Relaxed crystal structures

Cs2InAsTe (Ima2), relaxed in r2SCAN:
{"group": "Ima2", "cell": {"a": 7.247, "b": 15.221, "c": 7.99}, "sites": [["Cs", "4b", 0.25, 0.3512, 0.16], ["Cs", "4b", 0.25, 0.6432, 0.8222], ["In", "4a", 0, 0, 0.0152], ["As", "4b", 0.25, 0.099, 0.1613], ["Te", "4b", 0.25, 0.8975, 0.7992]]}

Cs2SnSbAs (Ima2), relaxed in r2SCAN:
{"group": "Ima2", "cell": {"a": 7.243, "b": 15.287, "c": 8.039}, "sites": [["Cs", "4b", 0.25, 0.3505, 0.16], ["Cs", "4b", 0.25, 0.6379, 0.8266], ["Sn", "4a", 0, 0, -0.0016], ["As", "4b", 0.25, 0.094, 0.1626], ["Sb", "4b", 0.25, 0.8936, 0.8173]]}

Cs2PbBiAs (C2/m), relaxed in r2SCAN:
{"group": "I2/m", "cell": {"a": 15.412, "b": 7.515, "c": 8.122, "beta": 93.85}, "sites": [["Cs", "4i", 0.3443, 0, 0.1737], ["Cs", "4i", 0.872, 0, 0.3417], ["Pb", "4g", 0, 0.2392, 0], ["As", "4i", 0.0996, 0, 0.1832], ["Bi", "4i", 0.6101, 0, 0.3216]]}

Cs2ZrBiAs (C2/m), relaxed in r2SCAN:
{"group": "I2/m", "cell": {"a": 15.208, "b": 7.158, "c": 8.352, "beta": 98.91}, "sites": [["Cs", "4i", 0.3224, 0, 0.1328], ["Cs", "4i", 0.8684, 0, 0.3607], ["Zr", "4g", 0, 0.2422, 0], ["As", "4i", 0.0883, 0, 0.1914], ["Bi", "4i", 0.608, 0, 0.3398]]}
